Relaxed surfaces of TaMoN (P4/nmm)

Miller indices refer to the conventional cell with roughly a = 3.1 Å, c = 7.8 Å. A slab's termination, or an adsorbate's site, needn't be the most stable one. Unless it was free, the lattice is the bulk crystal's, which may come from another functional.

A (001) slab with NH3 added as an adsorbate (H3Mo16N17Ta16), relaxed in r2SCAN with the first 24 atoms held:
52
Lattice="6.1545 0 0 0 6.1545 0 0 0 28.6017" pbc="T T F"
N 0.769 0.769 6.194
N 3.847 0.769 6.194
N 0.769 3.847 6.194
N 3.847 3.847 6.194
Ta 2.308 2.308 6.585
Ta 5.385 2.308 6.585
Ta 2.308 5.385 6.585
Ta 5.385 5.385 6.585
Mo 0.769 0.769 8.395
Mo 3.847 0.769 8.395
Mo 0.769 3.847 8.395
Mo 3.847 3.847 8.395
Mo 2.308 2.308 9.906
Mo 5.385 2.308 9.906
Mo 2.308 5.385 9.906
Mo 5.385 5.385 9.906
Ta 0.769 0.769 11.749
Ta 3.847 0.769 11.749
Ta 0.769 3.847 11.749
Ta 3.847 3.847 11.749
N 2.308 2.308 12.089
N 5.385 2.308 12.089
N 2.308 5.385 12.089
N 5.385 5.385 12.089
N 0.769 0.77 14.011
N 3.846 0.77 14.014
N 0.769 3.847 14.014
N 3.846 3.847 14.012
Ta 2.308 2.309 14.352
Ta 5.384 2.309 14.352
Ta 2.308 5.385 14.352
Ta 5.384 5.385 14.352
Mo 0.769 0.77 16.194
Mo 3.846 0.77 16.202
Mo 0.769 3.847 16.202
Mo 3.846 3.848 16.198
Mo 2.303 2.306 17.7
Mo 5.388 2.305 17.7
Mo 2.304 5.39 17.7
Mo 5.388 5.391 17.7
Ta 3.844 0.771 19.498
Ta 3.846 3.846 19.519
Ta 0.767 3.851 19.498
Ta 0.767 0.773 19.597
N 2.317 2.322 19.9
N 5.373 2.321 19.899
N 2.318 5.376 19.9
N 5.372 5.377 19.9
N 0.774 0.76 21.924
H 1.503 0.133 22.248
H 6.038 0.432 22.279
H 0.954 1.687 22.295
